Relaxed point defects in BiPb2AsTe2 (C2/c)

Each is one defect in a periodic cell, named by the atoms that it adds and removes. Nearby atoms may have rearranged, and its site needn't be the most stable one. Unless it was free, the lattice is the bulk crystal's, which may come from another functional.

One Te vacancy (As8Bi8Pb16Te15), relaxed in r2SCAN+rVV10:
47
Lattice="-9.0923 -6.6831 -7.2348 -15.5668 -13.3663 -0.0245 9.0923 20.0494 7.2348" pbc="T T T"
Te -13.603 -9.997 -5.467
As -21.379 -14.664 -5.433
Te -17.521 -12.231 -5.443
Bi -20.123 -16.568 -3.705
Bi -16.219 -9.889 -3.75
Pb -12.128 -7.581 -3.55
Pb -8.635 -5.579 -3.571
Pb -8.153 -0.827 -3.59
Pb -4.723 1.043 -3.516
Te -7.209 -3.354 -1.884
As -14.913 -12.16 -1.844
Te -14.911 -7.9 -1.802
As -11.037 -5.477 -1.807
Te -14.933 -3.475 -1.807
Te -3.253 -1.275 -1.78
Te -11.04 -1.217 -1.849
As -7.118 1.181 -1.821
Te -3.175 3.329 -1.742
Pb -9.912 -7.575 -0.134
Pb -13.293 -5.563 -0.063
Pb -13.822 -0.898 -0.101
Pb -6.071 -0.878 -0.086
Pb -9.466 1.078 -0.073
Pb -1.749 1.104 -0.055
Pb -5.661 7.726 -0.111
Pb -2.231 5.856 -0.037
Bi -13.551 -9.906 0.087
Bi -9.731 -3.206 0.099
Bi -5.827 3.482 0.054
Bi -1.641 9.902 0.448
Te -12.348 -3.314 1.816
As -8.429 -1.297 1.792
Te -12.333 1.116 1.782
Te -4.525 1.116 1.802
Te -8.429 3.342 1.792
Te -0.646 3.346 1.804
As -4.572 5.386 1.782
As -0.646 12.087 1.804
Bi 0.35 9.902 3.16
Bi -3.307 3.46 3.497
Pb -3.565 7.804 3.647
Pb -10.787 -0.878 3.67
Pb -7.392 1.078 3.657
Pb -6.946 5.792 3.718
Te -1.925 9.892 5.391
Te 1.962 12.091 5.389
As 5.827 14.548 5.429
